Relaxed structures: Im-3m K(111) on Fm-3m Al(111)

1 cell of K(111) on 7 of Al(111), with [01-1] along [2-31]; the film is strained by −0.8% and −0.8% in the plane and +0.4% along its normal. The learned potential PET-MAD placed the film on the substrate, for up to three pairs of terminations. DFT then relaxed up to 6 Å on each side of the interface, with the rest of the substrate held and the rest of the film rigid, and the same atoms of each slab alone.

The interface (Al42K8), relaxed in r2SCAN+rVV10:
50
Lattice="-1.4063 7.3076 0 -5.6254 -4.8717 0 0 0 38.4" pbc="T T F"
Al -5.627 -1.633 7.391
Al -2.814 -1.633 7.391
Al -4.221 0.803 7.391
Al -1.408 0.803 7.391
Al -5.627 3.239 7.391
Al -2.814 3.239 7.391
Al -1.408 5.675 7.391
Al -5.624 -3.252 9.709
Al -4.217 -0.816 9.709
Al -1.405 -0.816 9.709
Al -5.624 1.62 9.709
Al -2.811 1.62 9.709
Al -4.217 4.056 9.709
Al -1.405 4.056 9.709
Al -4.219 -2.436 12.006
Al -5.625 0 12.006
Al -2.813 0 12.006
Al 0 0 12.006
Al -4.219 2.436 12.006
Al -1.406 2.436 12.006
Al -2.813 4.872 12.006
Al -5.625 -1.624 14.302
Al -2.813 -1.624 14.302
Al -4.219 0.812 14.302
Al -1.406 0.812 14.302
Al -5.625 3.248 14.302
Al -2.813 3.248 14.302
Al -1.406 5.684 14.302
Al -5.614 -3.236 16.634
Al -4.199 -0.811 16.63
Al -1.406 -0.79 16.643
Al -2.823 1.629 16.649
Al -5.622 1.651 16.622
Al -4.223 4.067 16.645
Al -1.412 4.071 16.593
Al -5.621 0.013 18.838
Al -1.406 2.48 18.899
Al -2.789 4.905 18.914
Al -5.609 -4.856 18.98
Al -4.229 -2.405 19.01
Al -2.81 0.022 19.039
Al -4.202 2.467 19.018
K -5.272 0.716 22.04
K -1.109 1.353 22.064
K -3.848 4.644 22.158
K -5.355 -1.581 25.585
K -1.112 -0.778 26.569
K -3.927 2.472 28.311
K -5.338 -1.58 29.643
K -1.129 -0.761 31.002

The strained slab of Im-3m K(111) alone (K8), relaxed in r2SCAN+rVV10:
8
Lattice="-1.4063 7.3076 0 -5.6254 -4.8717 0 0 0 24" pbc="T T F"
K -5.342 -1.555 6.893
K -1.111 -0.76 8.203
K -3.925 2.462 9.59
K -5.329 -1.599 11.326
K -1.116 -0.784 12.674
K -3.931 2.466 14.415
K -5.342 -1.587 15.747
K -1.133 -0.768 17.107
